Relaxed structures from a DFT study of these cases:
- the B step (close-packed, with a triangular microfacet) on the (111) surface of Pt (Fm-3m); unreconstructed, one layer high, from the vicinal (775) surface with terraces 15.2 Å wide
- the (775) surface of Pt (Fm-3m); unreconstructed, vicinal to (111)

They can include metastable forms, forms that only their symmetry keeps from distorting, and reference structures, such as a clean host or a free molecule. Many lattices were held, and may come from another functional.

A slab (50 Pt atoms), relaxed in PBEsol:
50
Lattice="2.7694 0 0 1.3847 15.357 0 0 0 29.3" pbc="T T F"
Pt 2.077 3.543 6.17
Pt 0.692 5.833 6.407
Pt 2.077 8.118 6.75
Pt 3.462 10.433 7.076
Pt 2.077 12.746 7.389
Pt 3.462 15.041 7.676
Pt 0.692 2.012 7.915
Pt 2.077 4.529 8.572
Pt 0.692 6.951 8.898
Pt 2.077 9.324 9.236
Pt 3.462 11.683 9.568
Pt 2.077 14.04 9.883
Pt 2.077 1.039 10.141
Pt 0.692 3.353 10.581
Pt 2.077 5.755 10.956
Pt 3.462 8.17 11.329
Pt 2.077 10.566 11.677
Pt 3.462 12.95 12.017
Pt 2.077 15.315 12.333
Pt 2.077 2.304 12.688
Pt 0.692 4.667 13.07
Pt 2.077 7.035 13.411
Pt 3.462 9.42 13.77
Pt 2.077 11.812 14.121
Pt 3.462 14.179 14.488
Pt 0.692 1.178 14.812
Pt 2.077 3.545 15.179
Pt 0.692 5.937 15.53
Pt 2.077 8.322 15.889
Pt 3.462 10.69 16.23
Pt 2.077 13.053 16.612
Pt 2.077 0.042 16.967
Pt 0.692 2.407 17.283
Pt 2.077 4.791 17.623
Pt 0.692 7.187 17.971
Pt 2.077 9.602 18.344
Pt 3.462 12.004 18.719
Pt 2.077 14.318 19.159
Pt 2.077 1.317 19.417
Pt 0.692 3.674 19.732
Pt 2.077 6.033 20.064
Pt 3.462 8.406 20.402
Pt 2.077 10.828 20.728
Pt 3.462 13.344 21.385
Pt 0.692 0.316 21.624
Pt 2.077 2.611 21.911
Pt 0.692 4.924 22.224
Pt 2.077 7.239 22.55
Pt 3.462 9.524 22.893
Pt 2.077 11.814 23.13

A slab (36 Pt atoms), relaxed in PBEsol:
36
Lattice="2.7694 0 0 1.3847 15.357 0 0 0 24.4" pbc="T T F"
Pt 2.077 4.809 6.167
Pt 0.692 7.098 6.425
Pt 2.077 9.382 6.771
Pt 3.462 11.699 7.116
Pt 2.077 14.011 7.437
Pt 2.077 0.95 7.702
Pt 0.692 3.282 7.925
Pt 2.077 5.779 8.581
Pt 3.462 8.203 8.91
Pt 2.077 10.579 9.262
Pt 3.462 12.929 9.62
Pt 2.077 15.286 9.916
Pt 2.077 2.292 10.153
Pt 0.692 4.617 10.591
Pt 2.077 7.026 10.976
Pt 3.462 9.429 11.34
Pt 2.077 11.814 11.729
Pt 3.462 14.169 12.067
Pt 0.692 1.188 12.333
Pt 2.077 3.543 12.671
Pt 0.692 5.928 13.06
Pt 2.077 8.331 13.424
Pt 3.462 10.74 13.809
Pt 2.077 13.065 14.247
Pt 2.077 0.071 14.484
Pt 0.692 2.428 14.78
Pt 2.077 4.778 15.138
Pt 0.692 7.154 15.49
Pt 2.077 9.578 15.819
Pt 3.462 12.075 16.475
Pt 2.077 14.407 16.698
Pt 2.077 1.346 16.963
Pt 0.692 3.658 17.284
Pt 2.077 5.975 17.629
Pt 3.462 8.259 17.975
Pt 2.077 10.548 18.233
